Relaxed surfaces of YTa3N6 (P21/m)

Miller indices refer to the conventional cell with roughly a = 8.5 Å, b = 3.1 Å, c = 8.5 Å, beta = 90.5°. A slab's termination, or an adsorbate's site, needn't be the most stable one. Unless it was free, the lattice is the bulk crystal's, which may come from another functional.

A (101) slab (24 N, 12 Ta and 4 Y atoms), relaxed in r2SCAN with the first 16 atoms held:
40
Lattice="3.0922 0 0 0 11.9168 0 0 0 26.471" pbc="T T F"
Y 2.319 1.107 11.439
Ta 2.319 7.052 11.427
N 0.773 11.175 11.479
Ta 0.773 3.957 12.073
Ta 2.319 10.032 12.218
N 0.773 8.471 12.266
N 0.773 6.182 12.672
N 0.773 1.949 13.008
N 2.319 3.938 13.463
N 2.319 11.621 13.799
N 2.319 9.332 14.205
Ta 0.773 7.771 14.253
Ta 2.319 1.93 14.398
Y 0.773 4.78 15.032
N 2.319 6.629 14.992
Ta 0.773 10.751 15.044
N 0.772 8.796 7.779
N 2.316 5.896 8.047
N 2.317 3.325 8.349
Ta 2.317 7.909 8.568
Ta 0.774 2.05 8.728
N 2.315 0.566 8.928
Ta 0.765 5.041 8.997
Y 0.771 10.625 9.219
N 0.771 6.872 9.943
N 2.318 9.162 10.181
N 0.773 2.575 10.534
N 2.322 4.866 10.803
N 0.775 1.021 15.668
N 2.32 3.311 15.937
N 0.771 8.642 16.29
N 2.318 10.931 16.528
Y 2.317 7.178 17.252
Ta 2.311 0.846 17.474
N 0.769 5.321 17.543
Ta 2.32 3.837 17.743
Ta 0.771 9.894 17.903
N 0.771 2.561 18.122
N 0.77 11.907 18.424
N 2.318 9.008 18.692

A (201) slab (36 N, 18 Ta and 6 Y atoms), relaxed in r2SCAN with the first 24 atoms held:
60
Lattice="3.0922 0 0 0 18.7285 0 0 0 27.4475" pbc="T T F"
Ta 2.319 0.767 11.43
N 2.319 11.775 11.404
Ta 0.773 10.561 12.318
N 0.773 18.282 12.344
N 2.319 15.903 12.4
N 0.773 1.856 12.669
Ta 2.319 13.704 12.664
N 0.773 4.67 12.76
N 0.773 8.298 12.883
Ta 2.319 3.355 13.107
Y 2.319 6.44 13.295
N 0.773 12.377 13.543
N 2.319 10.279 13.904
Y 0.773 16.216 14.152
Ta 0.773 0.573 14.34
N 2.319 14.359 14.565
N 2.319 17.987 14.688
N 2.319 2.072 14.779
Ta 0.773 8.952 14.783
N 0.773 6.753 15.048
N 2.319 4.374 15.103
Ta 2.319 12.095 15.129
Ta 0.773 3.161 16.017
N 0.773 10.882 16.043
N 2.319 0.16 7.856
N 0.773 3.299 8.383
Ta 0.773 17.99 8.723
Ta 2.319 2.212 8.876
N 0.773 12.104 8.99
N 0.773 9.355 9.142
N 0.773 15.847 9.135
Y 2.319 13.902 9.441
Ta 2.319 10.787 9.526
N 0.773 0.966 9.925
Y 0.773 4.699 10.327
N 2.319 17.664 10.324
N 2.319 6.68 10.588
Ta 0.773 8.111 10.668
N 2.319 3.079 10.774
Ta 0.773 16.356 11.093
N 2.319 9.495 11.21
N 0.773 14.148 11.288
N 2.319 8.508 16.159
N 0.773 13.162 16.238
Ta 2.319 6.301 16.354
N 0.773 0.849 16.674
Ta 2.319 14.545 16.779
N 0.773 15.977 16.859
N 0.773 4.993 17.123
Y 2.319 17.957 17.12
N 2.319 2.962 17.522
Ta 0.773 11.869 17.921
Y 0.773 8.754 18.007
N 2.319 6.81 18.313
N 2.319 13.301 18.305
N 2.319 10.553 18.457
Ta 0.773 1.716 18.572
Ta 2.319 4.667 18.725
N 2.319 0.629 19.065
N 0.773 3.768 19.591

A (10-1) slab (24 N, 12 Ta and 4 Y atoms), relaxed in r2SCAN:
40
Lattice="3.0922 0 0 0 11.6275 0 0 0 26.6827" pbc="T T F"
N 0.773 9.244 7.783
N 2.319 6.772 8.121
N 0.773 0.272 8.342
N 0.773 2.899 8.708
Ta 2.319 10.38 8.656
Y 2.319 4.64 8.774
Ta 0.773 7.613 8.981
Ta 2.319 1.544 9.18
N 0.773 9.579 10.039
N 0.773 5.447 10.266
N 2.319 0.079 10.556
N 2.319 7.631 10.775
N 2.319 2.705 11.055
Ta 2.319 9.605 11.542
Ta 0.773 3.991 11.571
Y 0.773 0.986 12.137
Ta 0.773 6.832 12.118
N 2.319 5.231 12.447
N 0.773 10.388 12.739
N 2.319 8.093 13.081
N 0.773 3.388 13.602
N 2.319 1.093 13.944
N 0.773 6.249 14.235
Y 2.319 10.494 14.545
Ta 2.319 4.648 14.565
Ta 0.773 1.875 15.141
Ta 2.319 7.489 15.112
N 0.773 8.775 15.627
N 0.773 3.849 15.908
N 0.773 11.402 16.127
N 2.319 6.033 16.417
N 2.319 1.901 16.643
Ta 0.773 9.936 17.503
Ta 2.319 3.868 17.702
Y 0.773 6.84 17.909
Ta 0.773 1.1 18.026
N 2.319 8.581 17.974
N 2.319 11.209 18.34
N 0.773 4.708 18.562
N 2.319 2.236 18.899

A (10-1) slab (36 N, 18 Ta and 6 Y atoms), relaxed in r2SCAN:
60
Lattice="3.0922 0 0 0 11.6275 0 0 0 32.6407" pbc="T T F"
N 0.773 9.181 7.775
N 2.319 6.726 8.15
N 0.773 0.216 8.289
Ta 2.319 10.326 8.624
N 0.773 2.847 8.669
Y 2.319 4.59 8.797
Ta 0.773 7.558 9.014
Ta 2.319 1.5 9.118
N 0.773 9.538 10.022
N 0.773 5.416 10.277
N 2.319 0.077 10.515
N 2.319 7.594 10.806
N 2.319 2.716 11.048
Ta 2.319 9.564 11.532
Ta 0.773 3.995 11.605
Y 0.773 0.973 12.074
Ta 0.773 6.836 12.188
N 2.319 5.236 12.483
N 0.773 10.391 12.674
N 2.319 8.076 13.106
N 0.773 3.38 13.64
N 2.319 1.083 13.953
N 0.773 6.231 14.328
Y 2.319 10.437 14.476
Ta 2.319 4.649 14.569
Ta 0.773 1.789 15.134
Ta 2.319 7.474 15.315
N 0.773 8.856 15.336
N 0.773 3.767 15.939
N 0.773 11.389 16.127
N 2.319 5.831 16.514
N 2.319 1.826 16.702
N 2.319 8.364 17.305
Ta 0.773 9.746 17.326
Ta 2.319 3.804 17.507
Ta 0.773 0.944 18.072
Y 0.773 6.783 18.165
N 2.319 10.989 18.313
N 0.773 4.509 18.688
N 2.319 2.213 19
N 0.773 9.145 19.535
N 2.319 6.829 19.967
N 0.773 0.357 20.157
Ta 2.319 10.384 20.453
Y 2.319 4.62 20.567
Ta 2.319 1.598 21.036
Ta 0.773 7.657 21.109
N 0.773 2.877 21.593
N 0.773 9.626 21.834
N 0.773 5.516 22.126
N 2.319 0.177 22.364
N 2.319 7.682 22.619
Ta 0.773 4.093 23.523
Ta 2.319 9.662 23.626
Y 0.773 1.003 23.843
N 2.319 2.746 23.971
Ta 0.773 6.894 24.016
N 2.319 5.377 24.352
N 0.773 10.495 24.491
N 2.319 8.04 24.865

A (100) slab (48 N, 24 Ta and 8 Y atoms), relaxed in r2SCAN with the first 40 atoms held:
80
Lattice="6.1845 0 0 0 8.2732 0 0 0 32.0472" pbc="T T F"
Ta 0.773 8.216 11.855
Ta 3.865 8.216 11.855
N 0.773 3.589 12.594
N 3.865 3.589 12.594
N 2.319 7.254 13.147
N 5.411 7.254 13.147
Ta 0.773 5.674 13.34
Ta 3.865 5.674 13.34
Ta 2.319 2.599 13.57
Ta 5.411 2.599 13.57
N 0.773 1.019 13.762
N 3.865 1.019 13.762
N 2.319 4.684 14.316
N 5.411 4.684 14.316
Ta 2.319 0.058 15.055
Ta 5.411 0.058 15.055
N 0.773 6.837 15.33
N 3.865 6.837 15.33
N 2.319 2.335 15.562
N 5.411 2.335 15.562
Y 0.773 4.181 16.024
Y 3.865 4.181 16.024
N 0.773 0.478 16.649
N 3.865 0.478 16.649
N 2.319 5.525 17.294
N 5.411 5.525 17.294
Ta 0.773 6.856 17.571
Ta 3.865 6.856 17.571
Ta 2.319 1.623 17.712
Ta 5.411 1.623 17.712
N 0.773 2.954 17.989
N 3.865 2.954 17.989
N 2.319 8.001 18.634
N 5.411 8.001 18.634
Y 2.319 4.298 19.26
Y 5.411 4.298 19.26
N 0.773 6.144 19.721
N 3.865 6.144 19.721
N 2.319 1.642 19.953
N 5.411 1.642 19.953
Y 3.865 4.205 7.703
N 3.865 0.309 8.413
N 0.773 0.168 8.452
N 2.399 5.553 8.595
N 5.331 5.553 8.595
N 3.865 2.835 9.331
Ta 0.773 6.587 9.282
Ta 2.273 1.269 9.403
Ta 5.458 1.269 9.403
N 0.773 2.692 9.436
Ta 3.865 6.809 9.366
N 2.299 7.728 10.39
N 5.431 7.728 10.39
Y 2.315 4.022 10.796
Y 5.416 4.022 10.796
N 0.773 5.828 11.223
N 3.865 5.876 11.305
N 2.341 1.487 11.493
N 5.389 1.487 11.493
Ta 0.773 0.167 20.224
Ta 3.865 0.116 20.25
N 0.773 3.852 20.966
N 3.865 3.867 20.982
N 2.343 7.444 21.581
N 5.388 7.444 21.581
Ta 0.773 5.853 21.709
Ta 3.865 5.743 21.812
Ta 2.33 2.802 21.947
Ta 5.401 2.802 21.947
N 0.773 1.301 21.978
N 3.865 1.322 22.041
N 2.266 4.94 22.791
N 5.464 4.94 22.791
Ta 2.31 0.28 23.413
Ta 5.421 0.28 23.413
N 2.157 2.353 23.869
N 5.574 2.353 23.869
N 0.773 7.544 24.036
N 3.865 7.795 24.233
Y 0.773 4.037 24.399

A (11-1) slab (48 N, 24 Ta and 8 Y atoms), relaxed in r2SCAN:
80
Lattice="8.8322 0 0 1.2754 8.8371 0 0 0 25.9595" pbc="T T F"
N 5.529 8.401 7.705
N 0.641 0.023 7.904
N 2.619 2.034 7.879
N 6.817 1.324 8.009
Ta 1.95 3.887 8.016
N 9.535 5.519 7.963
N 3.63 4.606 8.444
Y 4.905 2.684 8.463
Ta 2.548 0.166 8.658
Y 5.274 6.227 8.759
Ta 1.259 7.22 8.851
Ta 8.432 1.416 8.974
Ta 7.037 8.673 8.955
N 6.554 4.264 9.099
N 7.595 6.836 9.346
N 3.13 7.06 9.386
Ta 8.213 4.946 9.705
N 1.22 3.71 9.772
N 5.376 8.328 10.128
N 9.343 8.743 10.116
N 5.66 1.425 10.413
N 1.837 0.924 10.533
Ta 2.995 4.983 10.526
N 8.225 2.489 10.759
N 3.611 2.984 10.788
N 1.342 6.286 10.841
N 4.687 5.611 11.243
Y 5.91 3.587 11.343
Ta 3.788 1.05 11.388
Ta 1.254 2.635 11.636
Ta 2.196 8.132 11.63
Ta 7.119 0.814 11.827
N 7.691 5.144 11.76
Y 6.373 7.118 11.763
N 2.295 4.571 12.44
N 8.621 7.737 12.439
N 4.049 8.118 12.496
N 0.371 0.908 12.734
Ta 9.348 5.772 12.659
N 5.251 0.415 12.773
N 2.876 1.869 13.226
N 6.829 2.363 13.186
Ta 4.007 5.843 13.301
N 9.306 3.497 13.463
N 4.734 3.877 13.521
N 2.228 7.044 13.52
Ta 4.961 1.964 14.133
Y 6.983 4.497 14.196
N 5.664 6.47 14.199
Ta 1.994 0.143 14.323
Ta 2.327 3.483 14.33
Ta 8.292 1.727 14.571
Y 7.446 8.028 14.616
N 8.669 6.003 14.717
N 3.181 5.328 15.118
N 3.855 0.288 15.201
N 9.745 8.631 15.172
N 1.41 1.853 15.426
Ta 1.528 6.631 15.434
N 6.42 1.353 15.546
N 4.012 2.871 15.844
N 7.979 3.286 15.831
N 3.303 7.905 16.188
Ta 5.142 6.669 16.254
N 1.393 4.555 16.573
N 5.76 4.779 16.614
N 6.801 7.351 16.86
Ta 3.649 1.361 16.986
Ta 6.319 2.942 17.005
Ta 3.264 4.394 17.108
Y 8.082 5.387 17.201
Ta 0.7 2.611 17.302
Y 7.175 0.094 17.496
N 9.726 7.008 17.516
Ta 2.574 7.727 17.944
N 5.263 1.454 17.95
N 3.821 6.095 17.996
N 0.629 0.744 18.081
N 2.607 2.754 18.055
N 7.826 3.213 18.255

A (013) slab (60 N, 30 Ta and 10 Y atoms), relaxed in r2SCAN:
100
Lattice="8.3761 0 0 -0.2033 12.4283 0 0 0 24.5873" pbc="T T F"
N 2.786 8.514 7.131
Y 2.395 1.33 7.625
N 3.702 11.527 7.697
N 1.968 3.512 7.811
Ta 4.263 9.696 7.782
N 7.898 1.703 7.916
N 0.3 5.699 7.904
Ta 0.033 3.607 8.005
Ta 1.502 7.36 7.963
N 0.853 11.772 8.003
N 5.345 7.427 8.096
N 6.182 10.377 8.059
Y 5.82 0.218 8.297
N 6.362 4.361 8.32
N 3.122 5.801 8.467
N 8.175 8.241 8.525
N 4.422 2.107 8.556
Ta 4.297 4.153 8.629
Ta 8.092 10.416 8.615
Ta 6.85 6.422 8.787
Ta 4.136 7.272 9.65
Ta 0.038 1.156 9.733
N 3.831 9.372 9.698
Y 2.464 11.445 9.669
Ta 1.641 5.127 9.843
N 2.005 1.3 9.94
N 1.908 7.291 9.917
N 0.28 3.425 9.979
N 7.34 11.792 10.025
N 5.185 5.328 10.152
N 0.773 9.945 10.347
N 3.222 3.755 10.404
N 6.245 7.855 10.48
Ta 4.376 1.841 10.584
N 6.537 1.973 10.614
N 8.037 5.846 10.568
N 4.427 12.321 10.589
Ta 8.204 8.106 10.691
Y 5.693 10.292 10.677
Ta 6.754 4.096 10.836
Ta 1.598 2.779 11.754
Y 2.511 9.082 11.754
N 1.859 4.96 11.917
Ta 4.059 5.068 11.935
N 3.787 7.017 11.899
Ta -0.002 11.294 11.855
N 0.314 1.073 12.051
N 7.398 9.479 12.137
N 1.966 11.521 12.063
N 5.185 3.092 12.17
N 3.191 1.524 12.417
N 8.062 3.543 12.536
N 6.207 5.523 12.524
N 0.775 7.566 12.45
Ta 8.175 5.75 12.732
N 4.386 10.027 12.689
Ta 4.114 11.977 12.652
N 6.313 12.085 12.67
Ta 6.779 1.838 12.833
Y 5.662 7.963 12.833
Ta 1.623 0.52 13.752
Y 2.48 6.752 13.91
Ta -0.031 8.939 13.897
N 1.84 2.643 13.973
Ta 4 2.775 14.003
N 3.746 4.723 13.998
N 0.136 11.199 14.019
N 1.928 9.19 14.107
N 5.154 0.861 14.183
N 7.399 7.099 14.241
N 2.988 11.716 14.435
N 8.096 1.191 14.608
N 6.371 3.317 14.647
N 0.833 5.253 14.562
N 6.264 9.754 14.671
Ta 6.532 11.917 14.744
Ta -0.038 3.46 14.854
Y 5.709 5.6 14.918
N 4.342 7.672 14.889
Ta 4.037 9.773 14.938
Ta 1.322 10.622 15.8
Ta 4.079 0.464 15.958
N 3.954 2.509 16.031
Ta 0.081 6.628 15.973
N -0.002 8.803 16.063
N 5.05 11.244 16.12
N 2.014 0.255 16.267
Y 2.556 4.398 16.291
N 1.991 6.668 16.528
N 2.828 9.617 16.491
Ta 8.343 1.009 16.583
N 7.32 5.273 16.584
Ta 6.671 9.685 16.624
N 0.479 2.914 16.672
N 7.872 11.345 16.683
N 6.408 1.104 16.776
Ta 3.91 7.349 16.805
N 4.471 5.518 16.89
Y 5.981 3.286 16.962
N 5.387 8.531 17.456

A (112) slab (60 N, 30 Ta and 10 Y atoms), relaxed in r2SCAN:
100
Lattice="8.9287 0 0 1.9511 10.1433 0 0 0 27.3642" pbc="T T F"
N 3.897 0.411 7.688
N 6.67 1.894 8.001
Y 5.007 8.427 7.979
N 2.991 6.626 8.253
N 3.712 3.418 8.485
Ta 2.244 4.597 8.577
N 0.984 2.985 8.748
N 5.96 5.218 8.67
Ta 5.551 0.112 8.777
N 1.147 0.261 8.9
Ta 2.711 1.548 8.884
Ta 8.226 1.495 9.143
N 6.94 8.273 9.127
N 9.511 9.664 9.1
Ta 5.857 3.432 9.155
Ta 2.155 8.325 9.307
Y 7.711 6.103 9.73
N 9.777 6.953 9.675
N 4.197 8.322 10.041
N 7.709 3.506 10.136
N 3.822 0.306 10.237
Y 4.279 6.001 10.181
N 6.139 1.17 10.353
N 2.174 4.785 10.502
N 2.464 2.037 10.946
Ta 0.666 3.4 10.937
N 4.886 3.612 11.028
Ta 6.289 8.491 11.061
Ta 1.747 0.015 11.205
N 8.869 1.276 11.211
N 1.975 8.813 11.383
N 6.072 6.509 11.508
Ta 4.576 1.721 11.596
Ta 10.165 6.716 11.591
Ta 9.115 10.042 11.584
N 8.356 8.078 11.728
N 8.84 5.215 11.876
Y 6.699 4.304 12.284
N 3.141 6.569 12.294
N 7.034 9.833 12.526
Y 3.126 4.213 12.621
N 4.687 8.737 12.568
N 6.655 1.903 12.713
N 0.973 3.203 12.991
N 1.448 0.388 13.309
Ta 8.508 1.759 13.392
Ta 5.231 6.782 13.411
N 3.77 1.979 13.49
Ta 2.661 8.494 13.5
N 9.781 9.776 13.594
N 9.836 7.152 13.77
N 4.968 4.805 13.874
Ta 8.028 8.434 13.864
Ta 3.507 0.003 13.953
Ta 9.159 5.026 13.972
N 7.29 6.396 14.055
N 7.765 3.581 14.374
Y 5.612 2.571 14.743
N 2.083 4.881 14.651
N 3.655 7.095 14.838
N 6.002 8.191 14.796
N 5.597 0.216 15.07
Y 2.039 2.481 15.08
N 8.826 1.569 15.488
N 2.333 8.849 15.636
Ta 7.502 0.068 15.773
Ta 4.161 5.064 15.769
Ta 1.574 6.886 15.781
N 2.666 0.276 15.857
N 8.714 8.115 15.981
N 8.798 5.509 16.153
Ta 6.991 6.77 16.159
N 3.852 3.172 16.336
Ta 4.4 8.437 16.303
Ta 8.071 3.385 16.427
N 6.274 4.747 16.418
N 6.564 1.999 16.862
N 2.599 5.615 17.011
N 4.916 6.478 17.127
Y 4.459 0.784 17.183
N 1.029 3.279 17.228
N 6.492 8.606 17.324
Y 1.027 0.682 17.634
N 9.841 9.975 17.689
Ta 8.534 8.602 18.057
Ta 2.88 3.353 18.209
Ta 9.441 5.29 18.222
N 3.749 8.655 18.237
N 10.107 7.264 18.264
Ta 6.027 5.237 18.48
N 7.591 6.523 18.464
N 7.754 3.8 18.616
Ta 3.187 6.672 18.588
N 2.778 1.566 18.694
Ta 6.494 2.187 18.788
N 5.026 3.366 18.88
N 5.747 0.159 19.112
N 2.068 4.89 19.363
Y 5.683 8.501 19.385
N 4.841 6.373 19.676

A (11-2) slab (60 N, 30 Ta and 10 Y atoms), relaxed in r2SCAN:
100
Lattice="8.9287 0 0 -2.3326 10.0625 0 0 0 27.7728" pbc="T T F"
N 5.548 8.24 7.626
N 7.158 5.584 8.01
N 4.851 0.721 8.53
Ta 4.961 9.923 8.519
Y 4.531 5.682 8.702
Ta 6.994 7.508 8.707
N 0.015 8.091 8.83
N 7.607 1.891 8.978
Ta 3.79 2.438 8.996
N 5.484 3.455 9.003
N 2.818 4.214 8.962
Y 0.908 5.845 8.954
N 2.678 7.368 9.03
Ta 1.703 9.009 9.229
Ta 7.35 4.08 9.307
N 6.647 9.765 9.473
N 2.286 1.232 9.748
N 0.396 3.688 9.88
Ta 0.368 1.683 10.186
N 4.119 9.641 10.219
N -1.116 5.953 10.34
N 5.612 7.278 10.266
Ta 6.047 1.65 10.604
N 4.059 2.487 11.007
Ta 2.521 4.188 11.085
N 4.401 5.172 11.196
Y 3.445 7.382 11.238
N 1.563 9.095 11.248
Ta 5.956 9.09 11.285
N 6.706 3.613 11.397
N 1.626 5.876 11.466
Ta 2.867 0.719 11.647
Y -0.119 7.483 11.625
N 7.934 1.325 11.675
Ta 6.325 5.759 11.654
N -1.11 9.744 11.819
N 1.427 2.629 12.062
N 5.481 1.302 12.535
N 6.678 7.596 12.609
Ta -0.494 3.278 12.684
Ta 4.997 3.328 12.83
N 4.512 8.992 12.768
N -0.751 5.291 12.95
N 3.016 4.145 13.239
Ta 1.524 5.78 13.617
N 3.372 6.798 13.643
Ta 7.268 0.79 13.692
N 5.614 5.274 13.744
Y 2.386 9.155 13.657
N 2.922 0.718 13.8
N 6.889 2.987 14.029
N 0.652 7.544 13.973
N 0.202 1.463 14.13
Ta 5.235 7.471 14.08
Y -1.144 9.169 14.116
Ta 2.05 2.481 14.155
N 0.558 4.116 14.534
N 4.325 2.97 14.823
Ta 7.505 4.933 14.943
N 5.658 9.331 15.005
Ta 4.068 4.983 15.089
N 5.825 0.665 15.164
N 7.022 6.959 15.237
N 2.147 5.632 15.711
N 2.351 8.58 15.953
Y 3.693 0.778 16.148
Ta 6.178 2.503 16.119
N 4.569 6.936 16.098
Ta 0.707 7.543 16.126
N 1.948 2.386 16.306
N 5.797 4.649 16.376
Y 0.13 0.88 16.535
N -0.322 9.229 16.525
Ta 4.214 9.234 16.488
N 8.102 3.09 16.576
Ta 1.053 4.074 16.688
N -0.485 5.774 16.765
Ta 6.455 6.611 17.169
N 4.69 2.308 17.433
N 6.891 0.983 17.507
Ta 3.206 6.578 17.587
N 6.051 8.683 17.554
N 3.178 4.573 17.893
N 1.288 7.03 18.025
N 3.523 8.559 18.3
Ta 5.152 4.182 18.465
Ta -0.461 9.315 18.543
N 0.896 0.894 18.743
Y 2.666 2.416 18.819
N 0.756 4.048 18.811
N 7.019 4.807 18.77
Ta -0.216 5.824 18.777
N 4.895 6.37 18.795
N 3.559 0.17 18.943
Ta 5.509 0.754 19.066
Y 7.971 2.579 19.071
N -1.277 7.54 19.242
Ta 5.209 8.401 19.253
N 5.345 2.677 19.763
N 6.955 0.022 20.147

A (001) slab (48 N, 24 Ta and 8 Y atoms), relaxed in r2SCAN:
80
Lattice="6.1845 0 0 0 8.3761 0 0 0 31.8797" pbc="T T F"
Y 3.746 2.473 7.991
N 3.872 0.107 8.081
Y 5.498 6.122 8.066
N 0.66 7.983 8.164
N 3.915 4.548 8.853
N 0.689 4.648 8.965
Ta 2.205 0.043 9.245
Ta 5.37 0.302 9.4
N 2.328 2.151 9.496
N 5.358 2.224 9.559
Ta 2.256 4.365 10.07
Ta 5.405 4.14 10.29
N 2.345 6.641 10.29
N 5.347 6.665 10.274
N 0.787 0.398 10.883
N 3.878 0.383 10.94
N 0.804 3.215 11.4
N 3.83 3.216 11.441
Ta 2.327 1.636 11.79
Ta 0.78 6.804 11.818
Ta 3.852 6.8 11.814
Ta 5.396 1.623 11.954
N 2.294 5.203 12.113
N 5.423 5.196 12.149
N 2.306 8.055 12.847
N 5.425 8.035 12.865
N 0.767 1.874 13.347
Ta 0.779 4.121 13.311
Ta 3.859 4.136 13.324
N 3.871 1.852 13.363
N 0.78 6.205 14.087
N 3.851 6.202 14.074
Ta 0.776 8.186 14.419
Ta 3.862 8.192 14.419
N 2.318 3.802 14.622
N 5.409 3.808 14.629
N 2.32 0.781 15.436
N 5.411 0.778 15.432
Y 0.772 2.472 15.935
Y 3.867 2.472 15.934
Y 2.318 5.701 15.946
Y 5.413 5.701 15.944
N 0.774 7.395 16.448
N 3.864 7.392 16.444
N 0.776 4.365 17.251
N 3.866 4.371 17.257
Ta 2.322 8.357 17.461
Ta 5.408 8.363 17.461
N 2.333 1.971 17.806
N 5.404 1.968 17.793
N 2.313 6.321 18.517
N 5.418 6.299 18.533
Ta 2.325 4.037 18.556
Ta 5.406 4.052 18.568
N 0.76 0.138 19.015
N 3.878 0.118 19.033
N 0.761 2.976 19.731
N 3.891 2.969 19.767
Ta 0.789 6.55 19.926
Ta 2.333 1.373 20.066
Ta 5.405 1.369 20.061
Ta 3.857 6.537 20.09
N 2.354 4.957 20.439
N 5.38 4.957 20.48
N 2.306 7.79 20.94
N 5.398 7.775 20.997
N 0.838 1.508 21.606
N 3.84 1.531 21.59
Ta 0.779 4.033 21.59
Ta 3.928 3.808 21.81
N 0.827 5.948 22.321
N 3.856 6.022 22.384
Ta 0.814 7.871 22.48
Ta 3.98 8.129 22.634
N 5.495 3.525 22.915
N 2.27 3.625 23.027
N 5.525 0.19 23.716
Y 0.686 2.051 23.814
N 2.313 8.066 23.799
Y 2.438 5.7 23.889

A (011) slab (48 N, 24 Ta and 8 Y atoms), relaxed in r2SCAN:
80
Lattice="8.3761 0 0 -0.2033 8.8299 0 0 0 26.3434" pbc="T T F"
N 0.237 4.965 7.558
N 3.928 4.051 7.672
Y 5.726 5.224 7.778
N 5.618 7.552 7.793
N 6.678 2.551 7.965
N -0.07 8.577 7.961
N 3.227 0.439 8.222
Ta 6.852 0.676 8.477
Ta 3.541 2.376 8.479
N 1.653 2.466 8.628
Ta 0.095 6.702 8.565
Ta 8.253 3.488 8.734
N 1.944 7.006 8.773
Ta 4.101 7.772 8.96
Y 2.519 4.928 9.334
Ta 1.546 0.314 9.457
N 7.262 5.179 9.671
N 5.468 0.243 9.948
N 7.962 1.178 10.049
N 4.434 5.95 9.952
N 3.848 2.844 10.42
N 0.073 7.573 10.611
N 0.723 3.738 10.722
N 3.024 8.206 10.94
Y 5.663 4.181 10.993
Ta 6.69 8.556 11.345
N 1.796 1.167 11.452
Ta 4.136 1.179 11.528
Ta -0.037 5.576 11.481
N 1.954 5.878 11.586
N 6.182 1.96 11.842
Ta 8.204 2.285 11.864
Ta 4.115 6.643 11.88
N 6.345 6.603 11.982
Ta 1.421 8.052 12.322
Y 2.459 3.663 12.38
N 7.401 4.107 12.645
N 4.997 8.377 12.702
N 8.028 0.175 12.895
N 4.398 4.827 12.914
N 3.775 1.837 13.429
N 0.144 6.489 13.448
N 2.972 7.117 13.642
N 0.772 2.557 13.698
Y 5.714 3.001 13.964
Ta 6.548 7.442 14.021
N 1.828 0.061 14.361
Ta 4.058 0.021 14.464
Ta -0.031 4.379 14.479
N 1.991 4.704 14.501
N 6.219 0.786 14.757
Ta 4.037 5.485 14.815
Ta 8.21 1.088 14.863
N 6.376 5.497 14.892
Ta 1.279 6.938 14.999
Y 2.51 2.483 15.35
N 4.946 7.288 15.403
N 7.45 2.926 15.622
N 7.896 7.921 15.732
N 4.325 3.821 15.923
N 0.211 5.486 16.294
N 3.739 0.714 16.391
N 2.705 6.421 16.395
N 0.911 1.485 16.672
Ta 6.627 6.35 16.886
Y 5.654 1.736 17.009
Ta 3.868 7.722 17.384
Ta 8.296 3.176 17.61
N 6.026 8.488 17.57
N 6.52 4.198 17.716
Ta 7.875 8.792 17.778
Ta 4.632 4.289 17.865
Ta 1.321 5.988 17.866
N 4.946 6.225 18.121
N 1.495 4.113 18.378
N 8.039 6.917 18.382
Y 2.447 1.44 18.565
N 2.352 7.942 18.551
N 4.245 2.613 18.671
N 7.936 1.699 18.785

A (210) slab (60 N, 30 Ta and 10 Y atoms), relaxed in r2SCAN:
100
Lattice="8.2732 0 0 0.2058 10.4098 0 0 0 27.6722" pbc="T T F"
Y 4.788 0.635 6.77
N 2.808 1.322 7.009
N 0.525 3.834 7.273
N 1.643 6.773 7.272
N 4.474 8.856 7.314
N 6.496 4.868 7.921
Ta 0.162 5.659 7.928
Ta 1.82 2.573 7.974
N 5.679 2.128 8.149
Ta 2.744 8.098 8.059
N 6.93 10.063 8.287
Ta 7.047 3.213 8.736
N 7.188 7.275 8.709
Ta 5.689 8.695 8.804
N 1.635 9.344 9.118
N 3.059 3.507 9.211
Y 4.738 5.252 9.249
N 0.514 1.928 9.338
Ta 8.029 0.026 9.629
N 3.671 7.395 9.602
N 0.511 5.235 9.873
Y 4.588 1.742 10.093
N 4.714 9.82 10.225
Ta 7.831 6.993 10.521
N 5.987 3.618 10.556
Ta 1.875 3.842 10.761
N 6.115 6.191 10.923
Ta 2.586 9.009 10.885
N 6.852 1.037 11.015
N 7.462 8.946 11.014
N 3.011 5.053 11.712
N 2.394 2.167 11.786
N 1.619 7.522 11.751
N 1.291 10.293 11.788
Ta 6.839 4.618 12.047
Ta 5.815 9.871 11.991
Y 4.408 6.91 12.136
Ta 8.217 1.705 12.263
N 0.453 3.928 12.407
N 3.798 9.24 12.509
N 4.671 1.197 12.681
N 7.961 6.564 12.756
Y 4.172 3.441 12.94
Ta 8.375 8.741 12.969
Ta 2.645 0.586 13.115
Ta 1.599 5.804 13.106
N 6.11 8.314 13.272
N 6.789 2.85 13.372
N 7.247 0.202 13.476
N 5.543 5.364 13.5
N 1.027 1.635 14.196
N 2.936 6.883 14.172
N 1.69 9.397 14.301
N 2.369 3.933 14.401
Ta 5.628 1.251 14.557
Ta 6.88 6.443 14.566
Ta 0.104 3.506 14.703
Y 4.307 8.806 14.732
N 0.518 5.683 14.917
N 3.602 0.64 14.991
N 4.681 3.006 15.163
N 8.026 8.318 15.265
Ta 0.056 0.132 15.409
Y 4.071 5.337 15.536
Ta 1.64 7.629 15.625
Ta 2.664 2.376 15.681
N 7.188 1.954 15.884
N 6.86 4.724 15.921
N 6.086 10.08 15.886
N 5.468 7.194 15.96
N 1.421 0.8 16.657
N 1.017 3.301 16.658
N 2.364 6.056 16.749
Ta 5.893 3.238 16.787
Ta 6.604 8.405 16.912
N 2.492 8.629 17.116
Ta 0.648 5.254 17.151
N 3.765 2.427 17.447
Y 3.685 0.095 17.579
N 7.968 7.012 17.799
Ta 0.244 1.811 18.043
N 4.808 4.852 18.07
N 7.965 10.319 18.334
Y 3.741 6.995 18.423
N 5.42 8.74 18.461
N 6.844 2.903 18.554
Ta 2.79 3.552 18.868
Ta 1.432 9.034 18.936
N 1.291 4.972 18.963
N 1.549 2.183 19.385
N 2.8 10.119 19.523
Ta 5.735 4.149 19.613
Ta 8.318 6.588 19.744
Ta 6.659 9.674 19.698
N 1.983 7.379 19.751
N 4.005 3.391 20.358
N 6.836 5.473 20.4
N 7.954 8.413 20.399
N 5.465 0.515 20.664
Y 3.485 1.202 20.902
